Relaxed surfaces of Ru7BeTi6 (R-3)

Miller indices refer to the conventional cell with roughly a = 11.3 Å, c = 5.2 Å. A slab's termination, or an adsorbate's site, needn't be the most stable one. Unless it was free, the lattice is the bulk crystal's, which may come from another functional.

A (41-50) slab (5 Be, 35 Ru and 30 Ti atoms), relaxed in r2SCAN:
70
Lattice="5.2459 0 0 -1.7486 17.3399 0 0 0 25.8062" pbc="T T F"
Ti -0.009 8.518 7.497
Ru 2.459 8.625 7.597
Ti 0.035 4.277 8.116
Ru 2.542 4.271 8.184
Ru -0.873 10.729 8.427
Ti 1.639 10.836 8.426
Ru 2.684 0.02 8.777
Ti 1.79 6.587 8.856
Ru 4.412 6.566 8.92
Be 0.022 0.044 8.979
Ti 3.6 13.032 9.285
Ru 0.903 13.087 9.326
Ti 1.769 2.217 9.458
Ru 4.446 2.292 9.498
Ru 0.818 8.868 9.901
Ti 3.489 8.912 9.902
Ti 0.009 15.439 10.057
Ru 2.691 15.374 10.087
Ru 0.829 4.603 10.454
Ti 3.403 4.6 10.493
Be -0.031 11.138 10.805
Ru 2.6 11.153 10.795
Ti 3.557 0.346 11.003
Ru 0.907 0.349 11.083
Ti 0.01 6.854 11.407
Ru 2.583 6.896 11.38
Ti 1.686 13.397 11.625
Ru -0.88 13.424 11.67
Ti 0.053 2.698 11.979
Ru 2.629 2.653 11.958
Ru -0.9 9.21 12.312
Ti 1.682 9.257 12.303
Ru 0.892 15.729 12.559
Ti 3.472 15.716 12.586
Be 1.749 4.954 12.903
Ru 4.372 4.954 12.903
Ru 0.857 11.52 13.247
Ti 3.522 11.533 13.22
Ti 1.815 0.652 13.503
Ru 4.397 0.698 13.494
Ti 3.445 7.21 13.827
Ru 0.868 7.256 13.848
Ru 2.628 13.825 14.136
Ti 0.062 13.851 14.182
Ru 0.914 3.012 14.427
Ti 3.487 3.055 14.399
Ru 2.59 9.559 14.723
Ti -0.06 9.562 14.803
Ru -0.851 16.095 15.011
Be 1.78 16.11 15.002
Ti 0.094 5.309 15.314
Ru 2.668 5.305 15.352
Ti 1.74 11.81 15.749
Ru -0.943 11.874 15.719
Ti 0.008 0.996 15.904
Ru 2.679 1.041 15.905
Ru 4.297 7.617 16.309
Ti 1.728 7.691 16.348
Ru 0.846 14.161 16.48
Ti 3.395 14.216 16.521
Be 3.475 9.864 16.827
Ti 1.707 3.322 16.95
Ru 4.331 3.343 16.886
Ru 0.813 9.889 17.029
Ti 0.11 16.413 17.38
Ru 2.622 16.519 17.379
Ru 0.955 5.638 17.622
Ti 3.463 5.632 17.691
Ru 1.038 1.284 18.209
Ti 3.506 1.391 18.309

A (40-41) slab (5 Be, 35 Ru and 30 Ti atoms), relaxed in r2SCAN with the first 25 atoms held:
70
Lattice="9.5852 0 0 2.8634 9.1475 0 0 0 25.591" pbc="T T F"
Ru 10.552 4.731 10.931
Ti 7.657 0.533 11.083
Ru 7.671 5.637 11.248
Ti 4.822 1.593 11.412
Ru 4.79 6.543 11.564
Ti 1.907 2.404 11.801
Ru 11.503 7.447 11.888
Ti 8.553 3.332 12.041
Ru 8.627 8.357 12.202
Be 5.757 4.231 12.36
Ru 2.887 0.104 12.519
Ti 2.961 5.129 12.68
Ru 9.596 1.014 12.832
Ti 9.608 6.057 12.92
Ru 6.724 1.918 13.156
Ti 6.692 6.868 13.308
Ru 3.843 2.824 13.473
Ti 3.858 7.928 13.638
Ru 10.547 3.73 13.79
Ti 10.527 8.739 14.027
Ru 7.675 4.634 14.114
Ti 4.725 0.519 14.266
Ru 4.799 5.544 14.428
Be 1.929 1.418 14.586
Ru 11.508 6.439 14.744
Ru 6.742 3.954 7.637
Ti 9.625 7.874 7.572
Ti 6.596 8.819 7.704
Ru 3.761 4.81 7.94
Ru 10.583 5.694 8.191
Be 0.936 0.576 8.333
Ti 7.743 1.732 8.259
Ru 7.675 6.756 8.403
Ti 4.824 2.616 8.483
Ti 1.934 3.375 8.822
Ru 4.776 7.608 8.755
Ru 11.483 8.501 9.017
Ti 8.676 4.454 9.147
Ru 5.751 0.236 9.257
Ti 5.742 5.23 9.544
Ru 2.874 1.14 9.596
Ti 2.783 6.171 9.797
Ru 9.584 2.047 9.935
Be 9.563 7.031 10.179
Ru 6.719 2.903 10.287
Ti 6.778 7.932 10.486
Ru 3.834 3.813 10.602
Ti 3.853 8.841 10.757
Ti 8.726 2.332 14.898
Ru 8.639 7.365 15.048
Ti 5.783 3.258 15.121
Ru 5.766 8.264 15.361
Ti 2.857 4.063 15.586
Ru 2.885 9.146 15.733
Ti 9.614 5.075 15.891
Ru 6.728 0.913 16.085
Ru 3.872 1.774 16.342
Ti 6.706 5.94 16.27
Ti 3.729 6.881 16.582
Be 10.531 7.686 16.582
Ru 0.929 2.617 16.657
Ru 7.634 3.53 16.99
Ti 7.772 8.548 17.142
Ru 4.778 4.492 17.187
Ti 2.049 0.439 17.322
Ru 1.923 5.42 17.398
Ti 8.662 1.377 17.65
Ru 8.692 6.323 17.705
Ti 5.682 2.401 17.935
Ru 5.742 7.345 18.035

A (13-41) slab (5 Be, 35 Ru and 30 Ti atoms), relaxed in r2SCAN with the first 26 atoms held:
70
Lattice="7.4286 0 0 1.225 10.8579 0 0 0 26.5985" pbc="T T F"
Ru 6.183 7.333 11.149
Ti 2.412 10.711 11.261
Ru 4.949 3.237 11.495
Ti 1.254 6.558 11.633
Ru 4.935 10.009 11.839
Ti 7.477 2.588 11.991
Ru 3.704 5.918 12.189
Ti 7.361 9.248 12.387
Ru 2.474 1.827 12.538
Ti 6.155 5.279 12.744
Ru 2.46 8.6 12.882
Ti 4.997 1.125 13.116
Ru 1.226 4.504 13.228
Be 4.939 7.891 13.398
Ru 7.427 0.42 13.568
Ti 3.656 3.799 13.681
Ru 7.419 7.182 13.914
Ti 3.724 10.503 14.052
Ru 6.179 3.097 14.259
Ti 2.518 6.534 14.41
Ru 6.174 9.864 14.608
Ti 1.177 2.336 14.806
Ru 4.944 5.773 14.957
Ti 1.196 9.224 15.164
Ru 3.705 1.688 15.301
Ti 7.467 5.071 15.535
Ru 7.473 8.968 7.603
Ti 2.486 1.36 7.697
Ru 6.17 4.799 7.892
Ti 2.377 8.344 7.977
Ru 4.947 0.639 8.187
Ti 1.268 4.163 8.356
Ru 4.894 7.479 8.503
Ru 3.603 3.285 8.72
Be 1.257 10.808 8.791
Ti 7.361 6.798 8.85
Ti 6.182 2.624 9.14
Ru 3.669 10.185 9.072
Ru 2.399 6.094 9.382
Ti 6.177 9.472 9.565
Ru 1.212 1.973 9.72
Ti 4.868 5.3 9.894
Ru 1.254 8.761 10.139
Ti 3.719 1.336 10.342
Ru 7.423 4.645 10.472
Ti 3.759 8.013 10.692
Ru 6.197 0.569 10.82
Be 2.462 3.951 10.994
Ru 3.679 8.455 15.656
Be 6.199 0.99 15.783
Ru 2.454 4.372 15.995
Ti 6.108 7.763 16.074
Ru 1.241 0.278 16.33
Ti 4.93 3.591 16.458
Ru 1.216 7.035 16.741
Ti 5.046 10.499 16.873
Ru 7.438 2.941 17.057
Ti 3.686 6.288 17.303
Ru 7.51 9.698 17.425
Ti 2.474 2.297 17.65
Ru 6.235 5.602 17.742
Ti 2.569 9.055 17.885
Be 1.172 4.886 17.951
Ru 5.087 1.612 18.072
Ru 5.054 8.3 18.255
Ti 7.385 0.749 18.467
Ru 3.758 4.192 18.599
Ti 7.394 7.491 18.784
Ru 2.513 0.097 18.895
Ti 6.236 3.556 19.096

A (01-12) slab (5 Be, 35 Ru and 30 Ti atoms), relaxed in r2SCAN with the first 26 atoms held:
70
Lattice="6.7831 0 0 0 11.3516 0 0 0 27.1065" pbc="T T F"
Ru 6.107 0 11.37
Be 2.715 5.676 11.37
Ru 0.68 4.05 11.729
Ti 4.089 9.78 11.793
Ru 2.036 8.112 12.091
Ti 5.442 2.38 12.154
Ti 0.074 6.484 12.419
Ru 3.39 0.811 12.457
Ru 4.756 4.865 12.817
Ti 1.289 10.543 12.855
Ti 2.705 3.296 13.12
Ru 6.11 8.916 13.183
Ru 0.684 1.625 13.545
Ti 4.057 7.248 13.481
Be 5.431 0 13.904
Ru 2.039 5.676 13.904
Ti 0.021 4.104 14.327
Ru 3.395 9.726 14.264
Ru 4.751 2.436 14.625
Ti 1.374 8.056 14.688
Ti 2.79 0.808 14.953
Ru 6.105 6.486 14.991
Ti 4.004 4.868 15.39
Ru 0.689 10.541 15.351
Ru 2.042 3.24 15.717
Ti 5.42 8.972 15.655
Ti 1.405 6.525 7.541
Ru 4.763 0.741 7.67
Ru 6.182 5.034 7.876
Ti 2.681 10.579 7.89
Ti 4.024 3.146 8.133
Ru 0.66 8.892 8.245
Ti 5.348 7.285 8.392
Ru 1.968 1.593 8.545
Ru 3.331 5.677 8.857
Be 6.777 11.347 9.047
Ti 1.309 4.055 9.211
Ru 4.729 9.725 9.169
Ru 6.12 2.421 9.513
Ti 2.743 8.088 9.589
Ti 4.118 0.81 9.904
Ru 0.691 6.492 9.939
Ti 5.369 4.878 10.276
Ru 2.044 10.544 10.275
Ru 3.401 3.236 10.603
Ti 6.768 8.952 10.587
Ti 1.338 1.583 10.956
Ru 4.76 7.296 10.986
Ti 6.782 1.579 16.052
Ru 3.39 7.298 16.099
Be 1.338 5.694 16.38
Ru 4.774 11.345 16.4
Ru 6.107 4.058 16.81
Ti 2.727 9.767 16.865
Ru 0.687 8.09 17.137
Ti 4.087 2.381 17.184
Ti 5.47 6.468 17.479
Ru 2.02 0.819 17.559
Ru 3.419 4.883 17.902
Ti 0.024 10.566 17.968
Ti 1.375 3.26 18.216
Ru 4.834 8.921 18.246
Ru 6.088 1.694 18.545
Be 4.082 0.02 18.612
Ti 2.776 7.277 18.584
Ru 0.674 5.742 18.834
Ru 2.01 9.58 19.173
Ti 5.35 4.115 19.262
Ru 3.488 2.361 19.444
Ti 6.772 7.965 19.549

A (4-3-11) slab (5 Be, 35 Ru and 30 Ti atoms), relaxed in r2SCAN with the first 26 atoms held:
70
Lattice="7.4286 0 0 -1.225 10.8579 0 0 0 26.6212" pbc="T T F"
Ti 6.145 1.604 11.125
Ru 0.01 8.029 11.323
Ti 2.537 3.659 11.438
Ru 3.732 10.149 11.666
Ti 6.174 5.713 11.801
Ru 1.24 1.407 12.013
Be 2.489 7.891 12.189
Ru 4.963 3.517 12.364
Ti 6.233 10.069 12.576
Ru 1.246 5.633 12.711
Ti 3.666 1.265 12.94
Ru 4.969 7.753 13.055
Ti 0.058 3.32 13.252
Ru 1.254 9.864 13.398
Ti 3.676 5.55 13.545
Ru 6.194 1.117 13.742
Ti 0.068 7.605 13.857
Ru 2.488 3.236 14.086
Ti 3.705 9.658 14.22
Ru 6.199 5.353 14.433
Be 1.245 0.979 14.608
Ru 2.494 7.462 14.783
Ti 4.988 3.157 14.995
Ru 6.205 9.579 15.13
Ti 1.196 5.21 15.359
Ru 3.724 0.84 15.474
Ru 1.329 6.403 7.778
Be 6.168 10.821 7.778
Ti 3.811 2.348 7.913
Ru 5.057 8.678 8.017
Ti -0.19 4.222 8.183
Ru 1.228 10.81 8.312
Ti 3.794 6.216 8.437
Ru 6.161 1.935 8.631
Ti -0.026 8.46 8.708
Ru 2.462 4.051 8.946
Ti 3.735 10.517 9.007
Ti 1.213 1.784 9.322
Ru 6.196 6.174 9.253
Ru 2.513 8.302 9.568
Be 4.938 3.937 9.856
Ru 6.215 10.419 10.008
Ti 1.283 6.119 10.135
Ru 3.726 1.726 10.287
Ti 4.924 8.182 10.483
Ru -0.034 3.817 10.603
Ti 1.294 10.244 10.794
Ru 3.743 5.905 10.939
Ti 5.007 7.299 15.657
Ru -0.006 2.97 15.847
Ti 1.219 9.48 16.009
Ru 3.766 5.058 16.178
Ti 6.239 0.693 16.304
Ru 0.008 7.137 16.483
Ti 2.448 2.764 16.65
Be 6.222 4.947 16.92
Ru 3.716 9.313 16.904
Ru 1.232 0.569 17.202
Ru 4.969 2.707 17.522
Ti 2.519 7.108 17.461
Ti 6.208 9.205 17.761
Ru 1.293 4.841 17.86
Ti 3.749 0.454 18.052
Ru 5.043 6.876 18.11
Ti -0.042 2.646 18.349
Ru 1.113 8.873 18.457
Ti 3.919 4.623 18.59
Ru 6.197 0.41 18.739
Ti -0.082 6.535 18.88
Ru 2.419 2.43 19.011

A (21-31) slab (4 Be, 28 Ru and 24 Ti atoms), relaxed in r2SCAN with the first 21 atoms held:
56
Lattice="6.7831 0 0 1.3631 9.4878 0 0 0 26.8356" pbc="T T F"
Ru 2.041 0.675 11.901
Ru 6.107 2.031 11.902
Ru 3.39 3.387 11.903
Ru 0.684 4.746 11.9
Ru 4.751 6.097 11.897
Ru 2.042 7.453 11.906
Ru 6.11 8.803 11.903
Ti 8.135 9.467 13.34
Ti 4.089 1.429 13.414
Ti 1.289 2.738 13.438
Be 5.431 4.062 13.418
Ti 2.79 5.385 13.398
Ti 6.773 6.694 13.421
Ti 4.089 8.144 13.496
Ru 2.036 0.671 14.929
Ru 6.11 2.026 14.938
Ru 3.395 3.377 14.935
Ru 0.689 4.736 14.933
Ru 4.755 6.092 14.934
Ru 2.038 7.449 14.935
Ru 6.114 8.808 14.932
Ti 1.521 2.708 7.518
Ti 5.368 3.981 7.572
Ti 8.133 9.426 7.786
Ru 1.974 0.703 8.873
Ru 6.128 2.026 8.869
Ru 3.451 3.361 8.885
Ru 0.682 4.626 8.853
Ru 4.75 6.048 8.97
Ru 2.057 7.383 8.959
Ru 6.02 8.832 8.968
Ti 2.719 5.379 10.31
Ti 6.8 6.868 10.288
Ti 4.137 1.312 10.356
Ti 1.323 2.636 10.42
Ti 3.985 8.146 10.372
Be 8.136 9.45 10.446
Ti 5.46 4.11 10.499
Ti 5.413 4.024 16.336
Ti 2.759 5.49 16.417
Be 4.101 8.123 16.396
Ti 4.045 1.252 16.536
Ti 1.357 2.729 16.471
Ti 6.719 6.821 16.493
Ti 1.458 9.467 16.473
Ru 2.016 0.739 17.921
Ru 6.14 2.078 17.93
Ru 6.2 8.798 17.858
Ru 3.377 3.45 18.004
Ru 7.447 4.734 17.959
Ru 4.736 6.064 17.984
Ru 2.124 7.428 17.958
Be 1.356 2.786 19.028
Ti 4.088 8.194 19.064
Ti 5.505 4.045 19.289
Ti 2.584 5.407 19.327

A (13-41) slab (10 Be, 70 Ru and 60 Ti atoms), relaxed in r2SCAN:
140
Lattice="10.9268 0 0 -1.6657 14.7635 0 0 0 26.7965" pbc="T T F"
Ru 8.924 1 7.627
Ti 0.78 5.062 7.713
Ti -0.073 12.519 7.713
Ru 4.649 1.804 7.884
Ru 3.791 9.146 7.888
Ti 7.649 5.749 8.018
Ti 6.937 13.385 7.974
Ru 0.35 2.533 8.21
Ru -0.393 9.977 8.199
Ti 3.444 6.556 8.338
Ti 2.615 13.967 8.347
Ru 7.197 3.412 8.498
Ru 6.304 10.718 8.538
Ru 2.829 4.158 8.717
Ru 2.01 11.58 8.722
Ti 6.744 0.814 8.848
Be 9.226 14.728 8.817
Be -0.802 7.285 8.89
Ti 5.849 8.236 8.905
Ti 2.458 1.522 9.131
Ru 9.701 4.88 9.092
Ti 1.638 8.898 9.147
Ru 8.86 12.253 9.089
Ru 5.478 5.677 9.384
Ru 4.661 13.07 9.361
Ti 8.447 9.66 9.491
Ti 9.28 2.291 9.618
Ru 1.27 6.378 9.746
Ru 0.423 13.778 9.74
Ti 4.981 3.132 9.875
Ti 4.123 10.536 9.89
Ru 7.999 7.113 10.066
Ru 7.187 14.495 10.153
Ti 0.065 11.205 10.337
Ti 0.913 3.824 10.356
Ru 4.614 0.524 10.459
Ru 3.78 7.899 10.458
Ti 7.554 4.537 10.741
Ti 6.721 11.904 10.688
Ru 0.427 1.28 10.843
Ru -0.426 8.651 10.81
Be 3.36 5.37 10.993
Be 2.518 12.759 10.99
Ru 6.31 9.407 11.137
Ru 7.134 2.043 11.155
Ti 10.084 6.158 11.332
Ti 9.248 13.545 11.33
Ru 2.946 2.821 11.477
Ru 2.098 10.196 11.471
Ti 5.824 6.855 11.639
Ti 4.99 14.241 11.62
Ru 8.825 10.959 11.835
Ru 9.663 3.593 11.881
Ti 2.579 0.259 11.987
Ti 1.735 7.636 11.99
Ru 5.457 4.363 12.186
Ru 4.621 11.742 12.162
Ti 9.189 1.108 12.425
Ti 8.359 8.491 12.379
Ru 0.426 12.514 12.549
Ru 1.267 5.133 12.554
Ti 5.104 1.868 12.718
Ti 4.267 9.245 12.707
Ru 7.993 5.905 12.893
Ru 7.157 13.275 12.89
Ti 0.853 2.542 13.135
Ti 0.01 9.923 13.123
Ru 3.778 6.663 13.208
Ru 2.947 14.044 13.201
Be 7.561 3.361 13.41
Be 6.73 10.737 13.387
Ru 0.418 0.054 13.595
Ru -0.414 7.435 13.589
Ti 3.355 4.175 13.674
Ti 2.512 11.556 13.661
Ru 7.134 0.823 13.907
Ru 6.299 8.193 13.903
Ti 10.024 4.853 14.089
Ti 9.187 12.23 14.078
Ru 2.939 1.585 14.248
Ru 2.097 8.965 14.243
Ti 5.932 5.607 14.417
Ti 5.102 12.99 14.371
Ru 9.671 2.357 14.635
Ru 8.835 9.735 14.611
Ti 1.629 6.462 14.807
Ti 0.786 13.839 14.809
Ru 4.629 10.506 14.916
Ru 5.467 3.139 14.962
Ti 8.468 7.244 15.157
Ti 7.636 14.621 15.176
Ru 1.266 3.902 15.325
Ru 0.418 11.277 15.319
Ti 5.044 0.554 15.466
Ti 4.207 7.941 15.465
Ru 7.158 12.056 15.641
Ru 7.981 4.691 15.66
Be 0.847 1.339 15.806
Be 0.005 8.728 15.803
Ru 3.79 5.447 15.987
Ru 2.938 12.818 15.954
Ti 7.57 2.194 16.108
Ti 6.738 9.561 16.056
Ru -0.415 6.199 16.338
Ru -1.249 13.574 16.337
Ti 2.451 10.274 16.44
Ti 3.3 2.893 16.459
Ru 5.439 14.367 16.644
Ru 6.293 6.985 16.731
Ti 10.169 3.563 16.907
Ti 9.311 10.966 16.921
Ru 2.942 0.32 17.056
Ru 2.094 7.72 17.051
Ti 5.011 11.807 17.178
Ti 5.845 4.439 17.306
Ru 9.63 1.028 17.435
Ru 8.813 8.422 17.412
Ti 1.727 5.2 17.65
Ru 5.431 1.845 17.708
Ru 4.59 9.219 17.704
Ti 0.907 12.577 17.665
Ti 8.443 5.862 17.892
Be 4.167 6.813 17.906
Ti 7.547 13.285 17.948
Be 3.4 14.134 17.98
Ru 1.355 2.518 18.075
Ru 0.536 9.941 18.08
Ru 7.987 3.381 18.259
Ru 7.095 10.687 18.299
Ti 0.75 0.131 18.45
Ti -0.079 7.542 18.459
Ru 3.758 4.121 18.597
Ru 3.015 11.565 18.586
Ti 7.355 0.713 18.823
Ti 6.642 8.349 18.779
Ru -0.427 4.952 18.909
Ru -1.284 12.295 18.913
Ti 3.438 1.579 19.083
Ti 2.585 9.036 19.084
Ru 5.368 13.098 19.17
